Relaxed crystal structures

Sr3Sn5O12 (Ia-3d), relaxed in r2SCAN:
{"group": "Ia-3d", "cell": {"a": 13.406}, "sites": [["Sr", "24c", 0.125, 0, 0.25], ["Sn", "16a", 0, 0, 0], ["Sn", "24d", 0.375, 0, 0.25], ["O", "96h", 0.0285, 0.0503, 0.6461]]}

Ta2Ru (I4/mmm), relaxed in PBEsol:
{"group": "I4/mmm", "cell": {"a": 3.172, "c": 9.66}, "sites": [["Ta", "4e", 0, 0, 0.3373], ["Ru", "2a", 0, 0, 0]]}

Ag5Al3 (C2/m), relaxed in r2SCAN:
{"group": "C2/m", "cell": {"a": 11.978, "b": 2.92, "c": 9.495, "beta": 127.51}, "sites": [["Ag", "2a", 0, 0, 0], ["Ag", "4i", 0.1174, 0, 0.3719], ["Ag", "4i", 0.2354, 0, 0.7474], ["Al", "2d", 0, 0.5, 0.5], ["Al", "4i", 0.3764, 0, 0.119]]}

Ag5Al3 (Amm2), relaxed in r2SCAN:
{"group": "Amm2", "cell": {"a": 4.558, "b": 5.83, "c": 9.903}, "sites": [["Al", "2a", 0, 0, 0], ["Ag", "2a", 0, 0, 0.5071], ["Ag", "4d", 0, 0.2469, 0.2501], ["Al", "2b", 0.5, 0, 0.1827], ["Al", "2b", 0.5, 0, 0.6737], ["Ag", "4e", 0.5, 0.2572, 0.428]]}

Pd9Te4 (P21/c), relaxed in r2SCAN:
{"group": "P2_1/c", "cell": {"a": 7.517, "b": 14.083, "c": 8.956, "beta": 91.58}, "sites": [["Pd", "4e", -0.0042, 0.1325, 0.1923], ["Pd", "4e", 0.0854, 0.5639, 0.6064], ["Pd", "4e", 0.1524, 0.1708, 0.7015], ["Pd", "4e", 0.2269, 0.6929, 0.8241], ["Pd", "4e", 0.2897, 0.1778, 0.3948], ["Pd", "4e", 0.3348, 0.642, 0.1386], ["Pd", "4e", 0.3916, 0.0474, 0.1427], ["Pd", "4e", 0.4567, 0.0619, 0.6118], ["Pd", "4e", 0.4916, 0.6507, 0.6093], ["Te", "4e", 0.0417, 0.7487, 0.067], ["Te", "4e", 0.2062, 0.5053, 0.8882], ["Te", "4e", 0.253, 0.0041, 0.8537], ["Te", "4e", 0.4498, 0.2376, 0.142]]}

BaPdGe2 (Pmmn), relaxed in r2SCAN:
{"group": "Pmmn", "origin": 2, "cell": {"a": 4.303, "b": 6.953, "c": 6.481}, "sites": [["Ba", "2a", 0.25, 0.25, 0.1302], ["Pd", "2b", 0.25, 0.75, 0.4151], ["Ge", "4e", 0.25, 0.0528, 0.6469]]}

BaPdGe2 (Cmcm), relaxed in r2SCAN:
{"group": "Cmcm", "cell": {"a": 4.734, "b": 18.335, "c": 4.343}, "sites": [["Ba", "4c", 0, 0.1075, 0.25], ["Pd", "4c", 0, 0.3193, 0.25], ["Ge", "4c", 0, 0.4608, 0.25], ["Ge", "4c", 0, 0.7505, 0.25]]}
